Relaxed structures from a DFT study of Mn at the Σ9 (111)/(-1-15)[1-10] asymmetric tilt grain boundary in fcc Cu

They can include metastable forms and reference structures, such as a clean host or a free molecule. Learned potentials proposed many of the starting structures, and made any amorphous part.

A periodic cell (Cu215Mn, net moment 4.2 μB), relaxed in r2SCAN with the first 36 atoms held:
216
Lattice="7.5851 0 0 0 13.1378 0 0 6.1468 25.0538" pbc="T T T"
Cu 1.896 10.55 0.314
Cu 4.425 10.55 0.314
Cu 6.953 10.55 0.314
Cu 0.632 3.901 0.611
Cu 3.16 3.901 0.611
Cu 5.689 3.901 0.611
Cu 0.632 8.397 0.719
Cu 3.16 8.397 0.719
Cu 5.689 8.397 0.719
Cu 0.632 12.744 0.746
Cu 3.16 12.744 0.746
Cu 5.689 12.744 0.746
Cu 1.896 1.789 0.836
Cu 4.425 1.789 0.836
Cu 6.953 1.789 0.836
Cu 1.896 6.117 0.781
Cu 4.425 6.117 0.781
Cu 6.953 6.117 0.781
Cu 0.632 15.671 23.063
Cu 3.16 15.671 23.063
Cu 5.689 15.671 23.063
Cu 1.896 9.427 23.231
Cu 4.425 9.427 23.231
Cu 6.953 9.427 23.231
Cu 0.632 18.055 23.549
Cu 3.16 18.055 23.549
Cu 5.689 18.055 23.549
Cu 0.632 11.553 23.761
Cu 3.16 11.553 23.761
Cu 5.689 11.553 23.761
Cu 0.632 7.413 23.896
Cu 3.16 7.413 23.896
Cu 5.689 7.413 23.896
Cu 1.896 13.727 23.872
Cu 4.425 13.727 23.872
Cu 6.953 13.727 23.872
Cu 0.636 9.895 2.624
Cu 3.164 9.895 2.623
Cu 5.693 9.895 2.624
Cu 1.899 12.025 2.743
Cu 4.428 12.025 2.744
Cu 6.956 12.025 2.744
Cu 0.636 1.074 2.838
Cu 3.164 1.074 2.838
Cu 5.692 1.075 2.838
Cu 1.902 3.286 2.791
Cu 4.43 3.287 2.79
Cu 6.959 3.287 2.79
Cu 0.636 5.437 2.803
Cu 3.165 5.437 2.803
Cu 5.693 5.437 2.804
Cu 1.9 7.661 2.76
Cu 4.428 7.661 2.759
Cu 6.957 7.661 2.759
Cu 1.905 9.144 4.744
Cu 4.434 9.143 4.744
Cu 6.962 9.143 4.744
Cu 0.641 6.93 4.813
Cu 3.17 6.929 4.812
Cu 5.698 6.93 4.813
Cu 0.64 11.309 4.787
Cu 3.169 11.309 4.786
Cu 5.697 11.309 4.787
Cu 0.642 2.55 4.869
Cu 3.17 2.55 4.869
Cu 5.699 2.551 4.869
Cu 1.905 4.729 4.876
Cu 4.434 4.728 4.877
Cu 6.961 4.728 4.878
Cu 1.905 13.492 4.852
Cu 4.433 13.492 4.852
Cu 6.962 13.492 4.852
Cu 0.642 8.404 6.825
Cu 3.17 8.404 6.825
Cu 5.699 8.404 6.824
Cu 1.906 10.58 6.848
Cu 4.434 10.58 6.848
Cu 6.963 10.58 6.848
Cu 1.907 1.819 6.932
Cu 4.436 1.819 6.933
Cu 6.963 1.819 6.933
Cu 1.905 6.203 6.885
Cu 4.434 6.203 6.885
Cu 6.962 6.203 6.886
Cu 0.643 12.772 6.877
Cu 3.171 12.772 6.877
Cu 5.7 12.771 6.877
Cu 0.642 3.988 6.958
Cu 3.17 3.989 6.958
Cu 5.698 3.988 6.959
Cu 0.646 5.47 8.938
Cu 3.174 5.471 8.938
Cu 5.702 5.47 8.938
Cu 1.911 7.694 8.895
Cu 4.44 7.694 8.895
Cu 6.967 7.694 8.896
Cu 0.646 9.845 8.923
Cu 3.175 9.845 8.923
Cu 5.703 9.845 8.922
Cu 1.912 12.052 8.894
Cu 4.441 12.051 8.893
Cu 6.969 12.051 8.893
Cu 0.648 14.241 8.98
Cu 3.176 14.241 8.979
Cu 5.705 14.24 8.98
Cu 1.911 3.235 9.079
Cu 4.439 3.235 9.078
Cu 6.968 3.236 9.077
Cu 0.649 7.008 10.916
Cu 3.181 7.008 10.916
Cu 5.708 7.006 10.918
Cu 0.655 11.332 10.903
Cu 3.179 11.332 10.902
Cu 5.71 11.333 10.901
Cu 1.912 4.734 10.977
Cu 4.441 4.734 10.976
Cu 6.968 4.733 10.976
Cu 1.915 13.52 10.98
Cu 4.442 13.519 10.978
Cu 6.973 13.519 10.979
Cu 1.919 9.216 11.084
Cu 4.449 9.218 11.088
Cu 6.974 9.218 11.087
Cu 0.649 15.724 11.392
Cu 3.178 15.723 11.392
Cu 5.706 15.723 11.377
Cu 0.637 5.541 12.875
Cu 3.174 5.541 12.876
Cu 5.698 5.539 12.881
Cu 1.914 11.876 12.906
Cu 4.441 11.873 12.894
Cu 6.972 11.873 12.895
Cu 1.907 7.696 12.982
Cu 4.44 7.708 12.993
Cu 6.958 7.708 12.992
Cu 1.917 14.39 13.216
Cu 4.454 14.397 13.21
Cu 6.967 14.398 13.21
Cu 0.645 9.819 13.457
Cu 3.178 9.819 13.455
Cu 5.704 9.841 13.5
Cu 1.906 3.622 13.726
Cu 4.433 3.625 13.736
Cu 6.963 3.626 13.737
Cu 0.63 12.821 14.719
Cu 3.198 12.821 14.719
Cu 5.707 12.792 14.724
Cu 1.902 6.07 14.851
Cu 4.43 6.114 14.859
Cu 6.96 6.114 14.859
Cu 1.912 8.447 15.284
Cu 4.435 8.529 15.297
Cu 6.975 8.528 15.296
Cu 0.647 15.17 15.28
Cu 3.175 15.17 15.28
Cu 5.704 15.158 15.279
Mn 1.909 10.881 15.665
Cu 4.461 10.923 15.739
Cu 6.942 10.922 15.738
Cu 0.633 4.346 15.97
Cu 3.171 4.346 15.969
Cu 5.695 4.348 15.96
Cu 4.439 13.446 16.73
Cu 6.967 13.446 16.73
Cu 1.911 13.452 16.726
Cu 0.641 6.877 16.818
Cu 3.171 6.877 16.818
Cu 5.698 6.895 16.816
Cu 0.636 9.27 17.343
Cu 3.178 9.271 17.343
Cu 5.699 9.29 17.34
Cu 1.905 15.842 17.377
Cu 4.435 15.838 17.375
Cu 6.96 15.838 17.375
Cu 0.635 11.655 17.899
Cu 3.174 11.655 17.899
Cu 5.697 11.659 17.901
Cu 1.902 5.126 18.025
Cu 4.433 5.128 18.022
Cu 6.955 5.128 18.022
Cu 0.643 14.165 18.775
Cu 3.171 14.165 18.775
Cu 5.699 14.164 18.775
Cu 1.905 7.619 18.869
Cu 4.437 7.619 18.872
Cu 6.958 7.619 18.872
Cu 1.902 9.993 19.411
Cu 4.431 9.992 19.418
Cu 6.958 9.992 19.418
Cu 0.637 16.589 19.421
Cu 3.167 16.589 19.421
Cu 5.694 16.589 19.421
Cu 1.901 12.39 19.94
Cu 4.432 12.392 19.947
Cu 6.956 12.392 19.947
Cu 0.634 5.848 20.061
Cu 3.164 5.848 20.061
Cu 5.692 5.844 20.066
Cu 4.432 14.95 20.838
Cu 6.96 14.95 20.838
Cu 1.903 14.951 20.839
Cu 0.638 8.38 21.009
Cu 3.165 8.38 21.009
Cu 5.694 8.381 21.013
Cu 0.632 10.766 21.451
Cu 3.158 10.765 21.452
Cu 5.687 10.767 21.454
Cu 1.897 17.283 21.507
Cu 4.425 17.281 21.509
Cu 6.955 17.282 21.508
Cu 0.638 13.165 21.897
Cu 3.165 13.165 21.897
Cu 5.694 13.168 21.901
Cu 1.897 6.534 22.049
Cu 4.425 6.534 22.049
Cu 6.954 6.534 22.049

A periodic cell (Cu215Mn, net moment 4.3 μB), relaxed in r2SCAN with the first 36 atoms held:
216
Lattice="7.5851 0 0 0 13.1378 0 0 6.1468 25.0538" pbc="T T T"
Cu 1.896 10.55 0.314
Cu 4.425 10.55 0.314
Cu 6.953 10.55 0.314
Cu 0.632 3.901 0.611
Cu 3.16 3.901 0.611
Cu 5.689 3.901 0.611
Cu 0.632 8.397 0.719
Cu 3.16 8.397 0.719
Cu 5.689 8.397 0.719
Cu 0.632 12.744 0.746
Cu 3.16 12.744 0.746
Cu 5.689 12.744 0.746
Cu 1.896 1.789 0.836
Cu 4.425 1.789 0.836
Cu 6.953 1.789 0.836
Cu 1.896 6.117 0.781
Cu 4.425 6.117 0.781
Cu 6.953 6.117 0.781
Cu 0.632 15.671 23.063
Cu 3.16 15.671 23.063
Cu 5.689 15.671 23.063
Cu 1.896 9.427 23.231
Cu 4.425 9.427 23.231
Cu 6.953 9.427 23.231
Cu 0.632 18.055 23.549
Cu 3.16 18.055 23.549
Cu 5.689 18.055 23.549
Cu 0.632 11.553 23.761
Cu 3.16 11.553 23.761
Cu 5.689 11.553 23.761
Cu 0.632 7.413 23.896
Cu 3.16 7.413 23.896
Cu 5.689 7.413 23.896
Cu 1.896 13.727 23.872
Cu 4.425 13.727 23.872
Cu 6.953 13.727 23.872
Cu 0.636 9.893 2.625
Cu 3.165 9.893 2.625
Cu 5.693 9.894 2.625
Cu 1.9 12.023 2.737
Cu 4.428 12.025 2.741
Cu 6.956 12.025 2.741
Cu 0.636 1.078 2.833
Cu 3.165 1.078 2.832
Cu 5.693 1.079 2.834
Cu 1.902 3.291 2.788
Cu 4.431 3.291 2.789
Cu 6.959 3.291 2.789
Cu 0.637 5.439 2.807
Cu 3.165 5.439 2.807
Cu 5.694 5.441 2.803
Cu 1.901 7.661 2.761
Cu 4.429 7.661 2.762
Cu 6.957 7.661 2.762
Cu 1.906 9.14 4.749
Cu 4.434 9.141 4.749
Cu 6.963 9.141 4.749
Cu 0.642 6.931 4.82
Cu 3.169 6.93 4.82
Cu 5.698 6.932 4.818
Cu 0.641 11.305 4.779
Cu 3.169 11.305 4.779
Cu 5.697 11.309 4.783
Cu 1.905 13.492 4.832
Cu 4.434 13.5 4.84
Cu 6.961 13.5 4.841
Cu 0.642 2.558 4.864
Cu 3.171 2.558 4.863
Cu 5.699 2.559 4.867
Cu 1.906 4.732 4.883
Cu 4.437 4.735 4.878
Cu 6.96 4.735 4.879
Cu 0.643 8.404 6.838
Cu 3.17 8.403 6.838
Cu 5.699 8.406 6.836
Cu 1.906 10.572 6.845
Cu 4.435 10.574 6.846
Cu 6.963 10.575 6.846
Cu 0.642 12.766 6.846
Cu 3.174 12.766 6.846
Cu 1.908 1.816 6.91
Cu 4.436 1.832 6.924
Cu 6.965 1.832 6.924
Cu 1.906 6.208 6.9
Cu 4.435 6.213 6.895
Cu 6.961 6.213 6.894
Cu 5.7 12.778 6.855
Cu 0.636 4 6.965
Cu 3.176 4 6.965
Cu 5.699 4.001 6.969
Cu 1.911 7.712 8.919
Cu 4.442 7.713 8.916
Cu 6.965 7.714 8.916
Cu 5.703 9.85 8.94
Cu 0.647 9.851 8.94
Cu 3.175 9.851 8.94
Cu 4.448 12.049 8.862
Cu 6.963 12.049 8.862
Cu 1.913 12.056 8.86
Cu 0.628 14.204 8.939
Cu 3.197 14.205 8.939
Cu 0.637 5.505 8.955
Cu 3.183 5.506 8.955
Cu 5.702 5.492 8.952
Cu 5.705 14.233 8.96
Cu 4.462 3.233 9.104
Cu 6.945 3.233 9.105
Mn 1.911 3.22 9.162
Cu 5.706 7.055 10.947
Cu 0.653 11.402 10.859
Cu 3.179 11.402 10.859
Cu 5.709 11.398 10.864
Cu 1.911 4.828 11.024
Cu 4.435 4.771 10.985
Cu 6.972 4.771 10.986
Cu 0.646 7.069 10.952
Cu 3.182 7.069 10.952
Cu 1.914 13.606 10.959
Cu 4.44 13.584 10.974
Cu 6.973 13.584 10.973
Cu 1.919 9.291 11.147
Cu 4.448 9.287 11.143
Cu 6.975 9.288 11.144
Cu 0.644 15.79 11.513
Cu 3.182 15.789 11.511
Cu 5.706 15.768 11.458
Cu 0.63 5.569 12.913
Cu 3.18 5.568 12.914
Cu 5.697 5.559 12.896
Cu 1.913 11.877 12.852
Cu 4.441 11.872 12.857
Cu 6.971 11.872 12.857
Cu 1.904 7.744 13.027
Cu 4.436 7.747 13.028
Cu 6.957 7.747 13.028
Cu 1.918 14.36 13.244
Cu 4.451 14.36 13.247
Cu 6.97 14.36 13.246
Cu 0.648 9.876 13.587
Cu 3.175 9.876 13.586
Cu 5.704 9.877 13.588
Cu 1.906 3.622 13.74
Cu 4.437 3.618 13.745
Cu 6.959 3.617 13.745
Cu 0.649 12.731 14.724
Cu 3.177 12.731 14.725
Cu 5.706 12.728 14.728
Cu 1.902 6.112 14.884
Cu 4.437 6.112 14.886
Cu 6.953 6.111 14.886
Cu 1.915 8.508 15.339
Cu 4.443 8.507 15.339
Cu 6.972 8.507 15.339
Cu 0.647 15.13 15.281
Cu 3.175 15.13 15.282
Cu 5.704 15.128 15.287
Cu 1.908 10.895 15.783
Cu 4.436 10.894 15.783
Cu 6.966 10.894 15.783
Cu 0.637 4.33 15.955
Cu 3.166 4.33 15.954
Cu 5.694 4.328 15.96
Cu 1.909 13.428 16.719
Cu 4.437 13.427 16.72
Cu 6.967 13.428 16.72
Cu 0.641 6.881 16.843
Cu 3.17 6.882 16.843
Cu 5.699 6.883 16.848
Cu 0.644 9.279 17.369
Cu 3.172 9.279 17.369
Cu 5.701 9.28 17.368
Cu 1.905 15.826 17.368
Cu 4.432 15.826 17.37
Cu 6.962 15.826 17.37
Cu 0.639 11.654 17.909
Cu 3.167 11.654 17.909
Cu 5.696 11.655 17.909
Cu 1.901 5.113 18.017
Cu 4.429 5.112 18.019
Cu 6.959 5.113 18.019
Cu 0.641 14.157 18.767
Cu 3.169 14.157 18.767
Cu 5.698 14.157 18.766
Cu 1.905 7.618 18.889
Cu 4.433 7.619 18.89
Cu 6.962 7.619 18.89
Cu 1.901 9.993 19.432
Cu 4.43 9.993 19.431
Cu 6.958 9.993 19.431
Cu 0.638 16.58 19.416
Cu 3.165 16.58 19.417
Cu 5.694 16.58 19.416
Cu 1.901 12.392 19.948
Cu 4.429 12.392 19.948
Cu 6.957 12.392 19.948
Cu 0.635 5.837 20.06
Cu 3.163 5.838 20.06
Cu 5.692 5.838 20.06
Cu 1.903 14.946 20.833
Cu 4.431 14.946 20.832
Cu 6.96 14.946 20.832
Cu 0.637 8.381 21.025
Cu 3.165 8.381 21.025
Cu 5.694 8.381 21.025
Cu 0.63 10.769 21.458
Cu 3.159 10.769 21.458
Cu 5.687 10.769 21.458
Cu 1.897 17.276 21.507
Cu 4.426 17.276 21.507
Cu 6.954 17.276 21.506
Cu 0.637 13.168 21.901
Cu 3.166 13.168 21.901
Cu 5.694 13.168 21.9
Cu 1.897 6.528 22.047
Cu 4.425 6.528 22.048
Cu 6.953 6.528 22.047

A periodic cell (Cu215Mn, net moment 4.2 μB), relaxed in r2SCAN with the first 36 atoms held:
216
Lattice="7.5851 0 0 0 13.1378 0 0 6.1468 25.0538" pbc="T T T"
Cu 1.896 10.55 0.314
Cu 4.425 10.55 0.314
Cu 6.953 10.55 0.314
Cu 0.632 3.901 0.611
Cu 3.16 3.901 0.611
Cu 5.689 3.901 0.611
Cu 0.632 8.397 0.719
Cu 3.16 8.397 0.719
Cu 5.689 8.397 0.719
Cu 0.632 12.744 0.746
Cu 3.16 12.744 0.746
Cu 5.689 12.744 0.746
Cu 1.896 1.789 0.836
Cu 4.425 1.789 0.836
Cu 6.953 1.789 0.836
Cu 1.896 6.117 0.781
Cu 4.425 6.117 0.781
Cu 6.953 6.117 0.781
Cu 0.632 15.671 23.063
Cu 3.16 15.671 23.063
Cu 5.689 15.671 23.063
Cu 1.896 9.427 23.231
Cu 4.425 9.427 23.231
Cu 6.953 9.427 23.231
Cu 0.632 18.055 23.549
Cu 3.16 18.055 23.549
Cu 5.689 18.055 23.549
Cu 0.632 11.553 23.761
Cu 3.16 11.553 23.761
Cu 5.689 11.553 23.761
Cu 0.632 7.413 23.896
Cu 3.16 7.413 23.896
Cu 5.689 7.413 23.896
Cu 1.896 13.727 23.872
Cu 4.425 13.727 23.872
Cu 6.953 13.727 23.872
Cu 0.636 9.9 2.622
Cu 3.164 9.9 2.622
Cu 5.693 9.901 2.622
Cu 1.899 12.031 2.741
Cu 4.428 12.031 2.741
Cu 6.956 12.031 2.741
Cu 0.635 1.083 2.833
Cu 3.164 1.084 2.833
Cu 5.692 1.084 2.833
Cu 1.901 3.296 2.787
Cu 4.43 3.296 2.788
Cu 6.958 3.296 2.787
Cu 0.636 5.445 2.806
Cu 3.165 5.445 2.806
Cu 5.692 5.445 2.806
Cu 1.9 7.667 2.76
Cu 4.428 7.667 2.76
Cu 6.957 7.667 2.76
Cu 1.905 9.152 4.746
Cu 4.433 9.153 4.745
Cu 6.962 9.152 4.746
Cu 0.641 6.942 4.816
Cu 3.169 6.942 4.815
Cu 5.698 6.943 4.815
Cu 0.64 11.318 4.781
Cu 3.169 11.319 4.782
Cu 5.697 11.319 4.782
Cu 1.905 13.507 4.839
Cu 4.433 13.508 4.839
Cu 6.961 13.507 4.839
Cu 0.641 2.567 4.863
Cu 3.17 2.567 4.864
Cu 5.698 2.567 4.864
Cu 1.905 4.742 4.88
Cu 4.433 4.742 4.882
Cu 6.961 4.742 4.88
Cu 0.642 8.419 6.832
Cu 3.172 8.42 6.831
Cu 5.697 8.42 6.832
Cu 1.906 10.592 6.844
Cu 4.434 10.593 6.845
Cu 6.962 10.592 6.844
Cu 1.907 1.839 6.92
Cu 4.436 1.842 6.923
Cu 6.964 1.839 6.92
Cu 1.906 6.222 6.889
Cu 4.434 6.227 6.886
Cu 6.962 6.222 6.888
Cu 0.643 12.79 6.852
Cu 3.172 12.793 6.853
Cu 5.699 12.793 6.854
Cu 0.642 4.008 6.961
Cu 3.17 4.008 6.965
Cu 5.698 4.008 6.965
Cu 0.645 5.502 8.941
Cu 3.18 5.505 8.935
Cu 5.696 5.505 8.935
Cu 1.916 7.719 8.905
Cu 4.439 7.72 8.919
Cu 6.962 7.72 8.906
Cu 0.646 9.861 8.929
Cu 3.175 9.864 8.93
Cu 5.702 9.864 8.93
Cu 1.913 12.082 8.858
Cu 4.441 12.084 8.86
Cu 6.968 12.082 8.858
Cu 0.648 14.262 8.957
Cu 3.176 14.266 8.961
Cu 5.704 14.266 8.962
Cu 1.909 3.249 9.075
Cu 6.97 3.249 9.075
Cu 4.44 3.259 9.094
Cu 0.652 11.394 10.846
Cu 3.182 11.392 10.848
Cu 5.708 11.392 10.849
Cu 1.936 4.765 10.944
Cu 6.942 4.764 10.944
Cu 0.65 7.082 10.927
Cu 4.44 4.772 10.98
Cu 3.175 7.052 10.95
Cu 5.71 7.051 10.951
Cu 1.911 13.575 10.961
Cu 4.442 13.573 10.964
Cu 6.974 13.576 10.961
Cu 1.921 9.288 11.136
Cu 4.448 9.278 11.14
Cu 6.974 9.287 11.137
Cu 3.178 15.758 11.435
Cu 5.705 15.757 11.436
Cu 0.648 15.786 11.471
Cu 1.913 11.856 12.841
Cu 4.442 11.867 12.841
Cu 6.971 11.857 12.841
Mn 0.642 5.526 12.89
Cu 3.182 5.548 12.901
Cu 5.687 5.548 12.902
Cu 4.432 7.748 13.034
Cu 1.913 7.764 13.03
Cu 6.951 7.763 13.03
Cu 1.919 14.336 13.231
Cu 6.974 14.336 13.231
Cu 4.446 14.355 13.233
Cu 0.648 9.881 13.612
Cu 3.18 9.886 13.615
Cu 5.7 9.887 13.615
Cu 1.935 3.568 13.746
Cu 4.434 3.599 13.741
Cu 6.935 3.567 13.746
Cu 0.649 12.707 14.716
Cu 3.178 12.709 14.716
Cu 5.706 12.709 14.716
Cu 1.929 6.122 14.904
Cu 4.432 6.106 14.892
Cu 6.938 6.121 14.904
Cu 0.648 15.105 15.276
Cu 3.181 15.1 15.286
Cu 5.698 15.101 15.286
Cu 1.918 8.507 15.351
Cu 4.445 8.5 15.351
Cu 6.972 8.506 15.351
Cu 1.909 10.889 15.801
Cu 4.437 10.889 15.802
Cu 6.965 10.889 15.801
Cu 0.639 4.32 15.921
Cu 3.17 4.311 15.951
Cu 5.692 4.311 15.951
Cu 1.909 13.411 16.715
Cu 4.438 13.405 16.72
Cu 6.967 13.412 16.715
Cu 0.643 6.877 16.852
Cu 3.179 6.88 16.867
Cu 5.692 6.88 16.867
Cu 0.645 9.272 17.382
Cu 3.173 9.273 17.383
Cu 5.702 9.273 17.382
Cu 1.902 15.816 17.36
Cu 4.434 15.811 17.366
Cu 6.965 15.816 17.36
Cu 0.639 11.649 17.92
Cu 3.167 11.647 17.922
Cu 5.698 11.647 17.921
Cu 1.9 5.1 18.008
Cu 4.43 5.098 18.015
Cu 6.961 5.1 18.007
Cu 0.641 14.15 18.762
Cu 3.168 14.149 18.762
Cu 5.699 14.149 18.762
Cu 1.906 7.614 18.9
Cu 4.434 7.618 18.913
Cu 6.963 7.614 18.9
Cu 1.901 9.988 19.442
Cu 4.43 9.99 19.44
Cu 6.959 9.988 19.442
Cu 0.638 16.573 19.411
Cu 3.165 16.572 19.412
Cu 5.696 16.572 19.411
Cu 1.9 12.391 19.954
Cu 4.429 12.392 19.953
Cu 6.958 12.391 19.954
Cu 0.635 5.827 20.056
Cu 3.163 5.827 20.056
Cu 5.693 5.827 20.057
Cu 1.903 14.942 20.83
Cu 4.431 14.942 20.829
Cu 6.96 14.942 20.83
Cu 0.637 8.378 21.033
Cu 3.164 8.381 21.037
Cu 5.696 8.381 21.037
Cu 0.631 10.769 21.462
Cu 3.16 10.77 21.462
Cu 5.687 10.77 21.462
Cu 1.897 17.271 21.505
Cu 4.426 17.271 21.505
Cu 6.954 17.271 21.505
Cu 0.637 13.168 21.903
Cu 3.166 13.169 21.902
Cu 5.694 13.169 21.902
Cu 1.897 6.522 22.046
Cu 4.425 6.523 22.045
Cu 6.954 6.522 22.046

A slab (Cu215Mn, net moment 4.3 μB), relaxed in r2SCAN with the first 36 atoms held:
216
Lattice="7.5851 0 0 0 13.1378 0 0 0 36.36" pbc="T T F"
Cu 0.634 2.524 16.839
Cu 3.162 2.524 16.839
Cu 5.69 2.524 16.839
Cu 1.898 9.424 17.022
Cu 4.426 9.424 17.022
Cu 6.955 9.424 17.022
Cu 0.634 4.901 17.358
Cu 3.162 4.901 17.358
Cu 5.69 4.901 17.358
Cu 0.634 11.555 17.568
Cu 3.162 11.555 17.568
Cu 5.69 11.555 17.568
Cu 1.898 0.599 17.704
Cu 4.426 0.599 17.704
Cu 6.955 0.599 17.704
Cu 0.634 7.413 17.713
Cu 3.162 7.413 17.713
Cu 5.69 7.413 17.713
Cu 1.898 3.541 19.184
Cu 4.426 3.541 19.184
Cu 6.955 3.541 19.184
Cu 0.634 10.026 19.457
Cu 3.162 10.026 19.457
Cu 5.69 10.026 19.457
Cu 0.634 1.389 19.61
Cu 3.162 1.389 19.61
Cu 5.69 1.389 19.61
Cu 0.634 5.734 19.612
Cu 3.162 5.734 19.612
Cu 5.69 5.734 19.612
Cu 1.898 12.249 19.642
Cu 4.426 12.249 19.642
Cu 6.955 12.249 19.642
Cu 1.898 7.91 19.709
Cu 4.426 7.91 19.709
Cu 6.955 7.91 19.709
Cu 1.932 11.89 6.411
Cu 6.96 11.891 6.41
Cu 0.651 5.741 6.528
Cu 3.181 5.735 6.53
Cu 5.705 5.736 6.53
Cu 4.447 11.9 6.467
Cu 1.915 7.939 6.798
Cu 4.441 7.943 6.804
Cu 6.967 7.939 6.798
Cu 1.931 1.286 6.998
Cu 4.448 1.254 7.027
Cu 6.965 1.286 6.999
Cu 1.914 3.788 7.608
Cu 4.442 3.771 7.603
Cu 6.971 3.789 7.608
Cu 0.654 10.057 7.556
Cu 3.181 10.065 7.567
Cu 5.713 10.065 7.567
Mn 0.653 12.69 8.349
Cu 3.191 12.696 8.367
Cu 5.7 12.697 8.367
Cu 1.916 6.172 8.54
Cu 4.444 6.168 8.542
Cu 6.971 6.172 8.54
Cu 3.177 2.047 8.997
Cu 5.71 2.047 8.997
Cu 0.651 2.073 9
Cu 1.918 8.558 9.149
Cu 6.976 8.558 9.149
Cu 4.447 8.562 9.152
Cu 1.929 10.949 9.707
Cu 6.954 10.949 9.707
Cu 4.441 10.966 9.691
Cu 0.649 4.433 9.777
Cu 3.176 4.418 9.77
Cu 5.706 4.417 9.77
Cu 1.927 0.313 10.434
Cu 4.441 0.304 10.419
Cu 6.956 0.313 10.435
Cu 0.65 6.89 10.573
Cu 3.178 6.886 10.571
Cu 5.707 6.886 10.571
Cu 1.91 2.717 11.11
Cu 4.439 2.711 11.107
Cu 6.966 2.716 11.11
Cu 0.648 9.295 11.187
Cu 3.181 9.289 11.191
Cu 5.699 9.289 11.191
Cu 0.643 11.711 11.748
Cu 1.908 5.148 11.833
Cu 4.436 5.147 11.829
Cu 6.964 5.147 11.832
Cu 3.175 11.705 11.761
Cu 5.696 11.705 11.761
Cu 0.643 1.035 12.508
Cu 3.176 1.034 12.514
Cu 5.694 1.034 12.514
Cu 1.909 7.619 12.657
Cu 4.437 7.614 12.663
Cu 6.965 7.619 12.657
Cu 0.641 3.452 13.183
Cu 3.17 3.451 13.182
Cu 5.697 3.451 13.182
Cu 1.904 10.011 13.233
Cu 4.433 10.009 13.238
Cu 6.962 10.012 13.233
Cu 1.902 12.434 13.775
Cu 4.431 12.433 13.778
Cu 6.96 12.434 13.775
Cu 0.64 5.856 13.872
Cu 3.167 5.852 13.873
Cu 5.698 5.852 13.873
Cu 1.904 1.811 14.593
Cu 4.433 1.814 14.602
Cu 6.961 1.812 14.594
Cu 0.64 8.385 14.809
Cu 3.168 8.384 14.809
Cu 5.698 8.384 14.809
Cu 1.9 4.14 15.294
Cu 4.429 4.142 15.293
Cu 6.959 4.14 15.295
Cu 0.633 10.786 15.258
Cu 3.16 10.785 15.259
Cu 5.69 10.785 15.259
Cu 0.638 0.06 15.727
Cu 3.166 0.059 15.727
Cu 5.695 0.059 15.727
Cu 1.9 6.533 15.862
Cu 4.429 6.533 15.861
Cu 6.957 6.534 15.862
Cu 0.639 2.891 21.511
Cu 3.168 2.891 21.511
Cu 5.696 2.891 21.511
Cu 1.903 0.657 21.645
Cu 4.432 0.657 21.645
Cu 6.96 0.657 21.645
Cu 1.903 5.021 21.62
Cu 4.431 5.021 21.62
Cu 6.96 5.021 21.62
Cu 1.904 9.425 21.642
Cu 4.433 9.425 21.642
Cu 6.961 9.425 21.642
Cu 0.639 7.205 21.716
Cu 3.167 7.205 21.716
Cu 5.696 7.205 21.715
Cu 0.64 11.578 21.662
Cu 3.168 11.578 21.663
Cu 5.696 11.578 21.662
Cu 1.913 2.143 23.637
Cu 4.441 2.143 23.637
Cu 6.969 2.143 23.637
Cu 0.647 4.309 23.67
Cu 3.175 4.309 23.67
Cu 5.704 4.309 23.67
Cu 1.91 6.487 23.738
Cu 4.439 6.487 23.738
Cu 6.967 6.487 23.738
Cu 0.648 8.692 23.722
Cu 3.176 8.692 23.722
Cu 5.705 8.692 23.722
Cu 1.911 10.877 23.722
Cu 4.439 10.877 23.722
Cu 6.968 10.877 23.721
Cu 0.647 13.072 23.698
Cu 3.176 13.072 23.698
Cu 5.704 13.072 23.697
Cu 0.647 1.405 25.727
Cu 3.175 1.405 25.726
Cu 5.704 1.405 25.726
Cu 1.911 3.587 25.738
Cu 4.439 3.586 25.737
Cu 6.968 3.587 25.738
Cu 0.647 5.765 25.781
Cu 3.175 5.765 25.781
Cu 5.704 5.765 25.781
Cu 1.912 7.96 25.785
Cu 4.44 7.96 25.786
Cu 6.968 7.96 25.785
Cu 0.647 10.152 25.783
Cu 3.175 10.152 25.783
Cu 5.703 10.152 25.783
Cu 1.911 12.347 25.767
Cu 4.439 12.347 25.767
Cu 6.967 12.347 25.767
Cu 1.921 0.679 27.8
Cu 4.449 0.68 27.8
Cu 6.978 0.679 27.8
Cu 0.655 2.864 27.798
Cu 3.184 2.864 27.798
Cu 5.712 2.864 27.798
Cu 1.92 5.046 27.827
Cu 4.448 5.046 27.827
Cu 6.977 5.046 27.827
Cu 0.656 7.237 27.84
Cu 3.185 7.237 27.84
Cu 5.713 7.237 27.84
Cu 1.92 9.428 27.839
Cu 4.448 9.428 27.839
Cu 6.977 9.428 27.839
Cu 0.656 11.621 27.826
Cu 3.185 11.621 27.826
Cu 5.713 11.621 27.826
Cu 1.925 2.136 29.845
Cu 4.453 2.136 29.845
Cu 6.981 2.136 29.845
Cu 3.189 13.089 29.85
Cu 5.718 13.089 29.85
Cu 0.66 4.319 29.862
Cu 3.188 4.319 29.862
Cu 5.716 4.319 29.862
Cu 1.925 6.508 29.879
Cu 4.453 6.508 29.879
Cu 6.981 6.508 29.879
Cu 0.66 8.702 29.881
Cu 3.188 8.701 29.881
Cu 5.717 8.701 29.881
Cu 1.924 10.896 29.871
Cu 4.453 10.896 29.871
Cu 6.981 10.896 29.871
Cu 0.661 13.089 29.85
